Relaxed structures: Pa-3 MgTe2(110) on Fd-3m Ge(110)

1 cell of MgTe2(110) on 3 of Ge(110), with [001] along [1-1-2]; the film is strained by −1.6% and −1.6% in the plane and +1.2% along its normal. The learned potential PET-MAD placed the film on the substrate, for up to three pairs of terminations. DFT then relaxed up to 6 Å on each side of the interface, with the rest of the substrate held and the rest of the film rigid, and the same atoms of each slab alone.

The interface (66 Ge, 6 H, 18 Mg and 36 Te atoms), relaxed in r2SCAN+rVV10:
126
Lattice="4.0008 5.658 0 -8.0016 5.658 0 0 0 60.48" pbc="T T F"
H 0.011 1.942 7.731
H -6 5.136 7.727
H -1.999 5.136 7.727
H 2.002 5.136 7.727
H -3.99 7.6 7.731
H 0.011 7.6 7.731
Ge -3.997 2.852 8.973
Ge 0.004 2.852 8.973
Ge -1.997 4.229 8.973
Ge 2.004 4.229 8.973
Ge -3.997 8.509 8.973
Ge -1.997 9.887 8.973
Ge 0.004 1.418 10.944
Ge -5.998 5.659 10.944
Ge -1.997 5.659 10.944
Ge 2.004 5.659 10.944
Ge -3.997 7.076 10.944
Ge 0.004 7.076 10.944
Ge -3.999 2.829 12.947
Ge 0.002 2.829 12.947
Ge -5.999 4.246 12.946
Ge -1.998 4.246 12.946
Ge 2.003 4.246 12.946
Ge -3.999 8.487 12.947
Ge 0 1.415 14.947
Ge -6.001 5.658 14.947
Ge -2 5.658 14.947
Ge 2 5.658 14.947
Ge -4.001 7.072 14.947
Ge 0 7.072 14.947
Ge -4.001 2.829 16.948
Ge 0 2.829 16.948
Ge -6.001 4.244 16.948
Ge -2 4.244 16.948
Ge 2 4.244 16.948
Ge -4.001 8.487 16.948
Ge 0 1.415 18.948
Ge -6.001 5.658 18.948
Ge -2 5.658 18.948
Ge 2 5.658 18.948
Ge -4.001 7.072 18.948
Ge 0 7.072 18.948
Ge -4.001 2.829 20.948
Ge 0 2.829 20.948
Ge -6.001 4.244 20.948
Ge -2 4.244 20.948
Ge 2 4.244 20.948
Ge -4.001 8.487 20.948
Ge 0 1.415 22.949
Ge -6.001 5.658 22.949
Ge -2 5.658 22.949
Ge 2 5.658 22.949
Ge -4.001 7.072 22.949
Ge 0 7.072 22.949
Ge -4.011 2.849 24.91
Ge -1.987 4.236 24.946
Ge 0.023 2.842 24.964
Ge 2.022 4.266 24.95
Ge -4.017 8.449 24.967
Ge -2.032 9.889 24.95
Ge -6.063 5.666 26.941
Ge 2.073 5.781 26.894
Ge -0.025 7.043 26.851
Ge 0.049 1.555 27.049
Ge -2.007 5.589 26.975
Ge -4.008 7.001 26.951
Ge -3.967 2.986 28.694
Ge 2.07 4.112 28.653
Ge -2.19 9.7 28.807
Ge -1.914 4.313 29.081
Ge -4.09 8.149 29.107
Ge 0.042 2.775 29.226
Te -0.246 6.904 30.645
Te 2.606 5.396 31.045
Mg -6.107 8.023 31.233
Te -6.535 5.129 31.264
Mg -2.29 5.16 31.567
Te -3.51 2.913 32.732
Te -3.702 7.273 32.757
Te 0.475 2.409 33.858
Te -0.489 4.987 33.938
Mg -2.011 9.326 33.911
Mg 2.01 6.516 33.995
Te -4.512 5.887 35.059
Te -4.477 10.096 35.307
Te -2.667 2.25 36.451
Mg -2.045 5.096 36.452
Mg -6.044 7.925 36.455
Te -1.422 7.947 36.453
Te -7.584 5.743 37.582
Te 0.419 4.33 37.842
Te -3.564 5.221 38.971
Mg 1.958 6.514 38.971
Te -4.522 7.802 38.974
Mg -2.041 9.342 38.974
Te -0.503 3.037 40.102
Te -0.505 7.28 40.362
Te -6.668 5.079 41.492
Mg -2.044 5.096 41.496
Te 2.579 5.118 41.493
Mg -6.045 7.925 41.493
Te -3.583 2.914 42.622
Te -3.582 7.159 42.883
Te 0.437 2.392 44.012
Te -0.521 4.973 44.015
Mg 1.96 6.513 44.015
Mg -2.043 9.343 44.012
Te -4.503 5.866 45.143
Te -4.505 10.109 45.403
Te -2.667 2.25 46.532
Mg -2.045 5.096 46.533
Mg -6.044 7.925 46.536
Te -1.422 7.947 46.534
Te -7.615 5.742 47.68
Te 0.404 4.32 47.852
Te -3.605 5.239 48.904
Te -4.448 7.85 48.975
Mg 1.896 6.396 49.13
Mg -2.052 9.423 49.182
Te -0.618 3.04 50.103
Te -0.484 7.423 50.668
Mg -2.09 5.101 51.23
Mg -6.166 7.901 51.157
Te 2.545 4.997 51.634
Te -6.674 5.141 51.729
Te -3.361 3.173 52.787

The strained slab of Pa-3 MgTe2(110) alone (18 Mg and 36 Te atoms), relaxed in r2SCAN+rVV10:
54
Lattice="4.0008 5.658 0 -8.0016 5.658 0 0 0 35.84" pbc="T T F"
Te -0.672 7.037 6.598
Te 2.558 5.073 7.644
Te -6.656 5.189 7.741
Mg -1.999 5.132 8.136
Mg -5.959 7.963 8.218
Te -3.599 2.795 8.734
Te -3.5 7.174 9.296
Mg 1.96 6.433 10.213
Mg -1.999 9.471 10.258
Te 0.357 2.358 10.426
Te -0.5 4.966 10.488
Te -4.501 5.887 11.535
Te -4.491 10.12 11.734
Te -2.677 2.259 12.878
Mg -2.055 5.106 12.879
Mg -6.054 7.935 12.882
Te -1.432 7.956 12.879
Te -7.594 5.752 14.009
Te 0.408 4.34 14.269
Te -3.574 5.23 15.398
Mg 1.948 6.523 15.398
Te -4.532 7.811 15.401
Mg -2.051 9.352 15.401
Te -0.513 3.047 16.529
Te -0.515 7.289 16.789
Te -6.678 5.088 17.918
Mg -2.054 5.106 17.923
Te 2.569 5.127 17.92
Mg -6.056 7.935 17.919
Te -3.593 2.923 19.049
Te -3.592 7.169 19.31
Te 0.427 2.401 20.439
Te -0.531 4.982 20.442
Mg 1.95 6.523 20.442
Mg -2.053 9.352 20.439
Te -4.513 5.876 21.57
Te -4.516 10.118 21.83
Te -2.677 2.259 22.959
Mg -2.055 5.106 22.96
Mg -6.054 7.935 22.963
Te -1.432 7.956 22.961
Te -7.625 5.752 24.107
Te 0.394 4.33 24.279
Te -3.615 5.248 25.331
Te -4.458 7.859 25.402
Mg 1.886 6.406 25.557
Mg -2.062 9.432 25.609
Te -0.628 3.049 26.529
Te -0.494 7.433 27.095
Mg -6.176 7.91 27.584
Mg -2.1 5.111 27.657
Te 2.535 5.007 28.061
Te -6.684 5.151 28.155
Te -3.371 3.182 29.214
